Relaxed point defects in Hf3Mo2Si4 (P212121)

Each is one defect in a periodic cell, named by the atoms that it adds and removes. Nearby atoms may have rearranged, and its site needn't be the most stable one. Unless it was free, the lattice is the bulk crystal's, which may come from another functional.

Cu in place of one Hf atom (CuHf23Mo16Si32), relaxed in r2SCAN:
72
Lattice="-6.5791 0 6.7738 13.1581 0 0 0 12.9651 0" pbc="T T T"
Hf 4.356 1.638 0.523
Hf 10.932 1.622 0.514
Hf 0.004 7.716 0.523
Hf 6.606 7.663 0.537
Hf 0.036 11.713 0.526
Hf 6.602 11.778 0.496
Mo 11.009 4.905 0.596
Mo 4.397 4.971 0.638
Si 8.536 9.735 0.725
Si 1.979 9.709 0.784
Si -0.212 3.198 0.931
Si 6.364 3.23 0.92
Si 2.13 0.495 1.409
Si 8.706 0.51 1.41
Si 8.811 5.922 1.487
Si 2.194 6.003 1.565
Mo 4.382 9.689 1.637
Mo 2.209 3.243 1.742
Mo 8.775 3.229 1.741
Mo 10.965 9.687 1.657
Si 4.359 12.401 1.899
Si 10.918 12.383 1.884
Si 11.041 6.983 1.979
Si 4.404 7.078 2.022
Si 6.787 9.683 2.437
Si 0.289 9.579 2.512
Si -1.98 3.251 2.657
Si 4.613 3.274 2.663
Cu 2.213 8.086 2.713
Hf -0.024 1.19 2.836
Hf 6.546 1.201 2.838
Mo 2.177 11.395 2.831
Mo 8.711 11.392 2.794
Hf -0.062 5.256 2.913
Hf 6.55 5.313 2.886
Hf 8.807 8.12 2.869
Hf -3.32 1.192 3.891
Hf 3.27 1.177 3.885
Hf -3.321 5.296 3.944
Hf 3.271 5.292 3.932
Hf -1.045 11.323 3.879
Hf 5.488 11.312 3.914
Mo -1.209 8.046 4.003
Mo 5.514 8.035 3.985
Si 1.325 3.214 4.13
Si 7.898 3.238 4.133
Si 3.47 9.593 4.211
Si -3.085 9.793 4.325
Si 1.089 7.112 4.728
Si 7.728 12.441 4.802
Si 1.16 12.454 4.806
Si 7.669 7.053 4.888
Mo -1.089 3.294 5.049
Mo 5.503 3.285 5.04
Mo 1.105 9.684 5.096
Mo 7.675 9.755 5.152
Si -1.058 0.558 5.283
Si 5.53 0.554 5.291
Si -1.169 5.981 5.391
Si 5.418 5.98 5.384
Si 3.081 3.294 5.838
Si -3.503 3.306 5.857
Si -1.298 9.715 6.043
Si 5.225 9.697 6.01
Mo -5.431 1.568 6.186
Mo 1.141 1.576 6.189
Hf 1.082 4.904 6.221
Hf 3.325 11.737 6.202
Hf -3.266 11.768 6.228
Hf -5.498 4.886 6.303
Hf -3.249 7.703 6.26
Hf 3.292 7.685 6.282

Cu in place of one Mo atom (CuHf24Mo15Si32), relaxed in r2SCAN:
72
Lattice="-6.5791 0 6.7738 13.1581 0 0 0 12.9651 0" pbc="T T T"
Hf -0.019 11.735 0.447
Hf 4.346 1.599 0.55
Hf 10.944 1.634 0.53
Hf 0.04 7.698 0.541
Hf 6.606 7.687 0.542
Hf 6.608 11.804 0.519
Mo 4.459 4.907 0.602
Mo 11.034 4.913 0.585
Si 8.538 9.745 0.725
Si 1.976 9.783 0.745
Si -0.194 3.195 0.947
Si 6.378 3.185 0.93
Si 2.113 0.481 1.438
Si 8.724 0.512 1.426
Si 2.248 5.929 1.491
Si 8.826 5.914 1.483
Mo 10.944 9.696 1.645
Mo 2.224 3.228 1.733
Mo 8.795 3.223 1.744
Mo 4.367 9.722 1.676
Si 4.312 12.354 1.944
Si 10.943 12.413 1.92
Si 4.458 6.997 1.982
Si 11.04 6.988 1.967
Si 0.177 9.665 2.436
Si 6.798 9.683 2.439
Si 4.628 3.244 2.66
Si -1.955 3.26 2.66
Cu 1.76 11.443 2.678
Hf 6.568 1.196 2.846
Mo 8.72 11.393 2.801
Hf -0.025 1.171 2.858
Hf -0.015 5.297 2.891
Hf 6.57 5.274 2.887
Hf 2.245 8.139 2.878
Hf 8.807 8.111 2.862
Hf -3.285 1.191 3.903
Hf 3.28 1.199 3.897
Hf -3.315 5.291 3.937
Hf 3.27 5.274 3.933
Hf -1.062 11.338 3.923
Hf 5.568 11.342 3.916
Mo -1.157 8.043 3.977
Mo 5.458 8.053 3.966
Si 1.325 3.217 4.123
Si 7.925 3.217 4.135
Si -3.069 9.766 4.319
Si 3.491 9.867 4.274
Si 1.219 12.427 4.784
Si 7.769 12.47 4.805
Si 7.648 7.045 4.87
Si 1.05 7.058 4.869
Mo -1.075 3.267 5.038
Mo 5.518 3.265 5.051
Mo 1.096 9.76 5.098
Mo 7.681 9.752 5.126
Si -1.041 0.563 5.309
Si 5.539 0.565 5.304
Si -1.163 5.97 5.366
Si 5.426 5.974 5.358
Si 3.083 3.277 5.845
Si -3.475 3.288 5.854
Si -1.308 9.707 6.045
Si 5.244 9.686 6.014
Mo -5.405 1.581 6.189
Mo 1.138 1.569 6.214
Hf -3.22 11.766 6.192
Hf -5.503 4.859 6.257
Hf 1.072 4.861 6.253
Hf -3.269 7.695 6.271
Hf 3.313 7.688 6.265
Hf 3.343 11.776 6.261

Cu in place of one Si atom (CuHf24Mo16Si31), relaxed in r2SCAN:
72
Lattice="-6.5791 0 6.7738 13.1581 0 0 0 12.9651 0" pbc="T T T"
Hf 4.364 1.625 0.522
Hf 10.944 1.627 0.521
Hf 0.019 11.763 0.51
Hf 6.604 11.773 0.495
Mo 4.451 4.917 0.573
Mo 11.032 4.914 0.587
Hf 0.029 7.676 0.551
Hf 6.606 7.701 0.551
Si 8.533 9.737 0.727
Si 1.956 9.721 0.759
Si -0.199 3.2 0.926
Si 6.388 3.205 0.92
Si 2.135 0.508 1.41
Si 8.712 0.513 1.414
Si 2.245 5.904 1.497
Si 8.822 5.926 1.48
Mo 2.223 3.216 1.731
Mo 8.797 3.225 1.74
Mo 4.356 9.686 1.666
Mo 10.945 9.704 1.655
Si 4.348 12.395 1.904
Si 10.915 12.397 1.895
Si 4.452 6.995 1.976
Si 11.033 7 1.974
Si 0.205 9.664 2.479
Si 6.784 9.681 2.461
Si 4.643 3.251 2.634
Si -1.959 3.266 2.653
Hf -0.019 1.203 2.832
Hf 6.557 1.194 2.839
Mo 2.138 11.395 2.802
Mo 8.716 11.398 2.8
Hf -0.021 5.29 2.875
Hf 6.576 5.291 2.88
Hf 2.207 8.074 2.926
Hf 8.802 8.115 2.873
Hf -3.304 1.198 3.886
Hf 3.28 1.202 3.884
Hf 3.313 5.23 3.906
Hf -3.298 5.3 3.943
Hf 5.509 11.337 3.915
Hf -1.08 11.357 3.908
Mo 5.427 8.045 3.98
Mo -1.199 8.092 3.98
Si 1.335 3.227 4.117
Si 7.919 3.228 4.119
Si -3.094 9.78 4.331
Si 3.49 9.762 4.33
Si 1.161 12.476 4.793
Si 7.74 12.452 4.801
Cu 1.029 7.036 4.907
Si 7.632 7.057 4.876
Mo -1.067 3.27 5.039
Mo 5.516 3.265 5.034
Mo 7.653 9.746 5.139
Mo 1.065 9.81 5.106
Si -1.042 0.583 5.284
Si 5.533 0.568 5.289
Si -1.119 6.009 5.351
Si 5.424 5.974 5.365
Si -3.484 3.289 5.841
Si 3.098 3.284 5.843
Si -1.326 9.704 6.04
Si 5.246 9.7 6.047
Mo -5.418 1.569 6.183
Mo 1.163 1.579 6.19
Hf 1.094 4.873 6.226
Hf -3.273 11.761 6.239
Hf 3.308 11.77 6.224
Hf -5.5 4.86 6.253
Hf -3.267 7.67 6.273
Hf 3.293 7.671 6.262
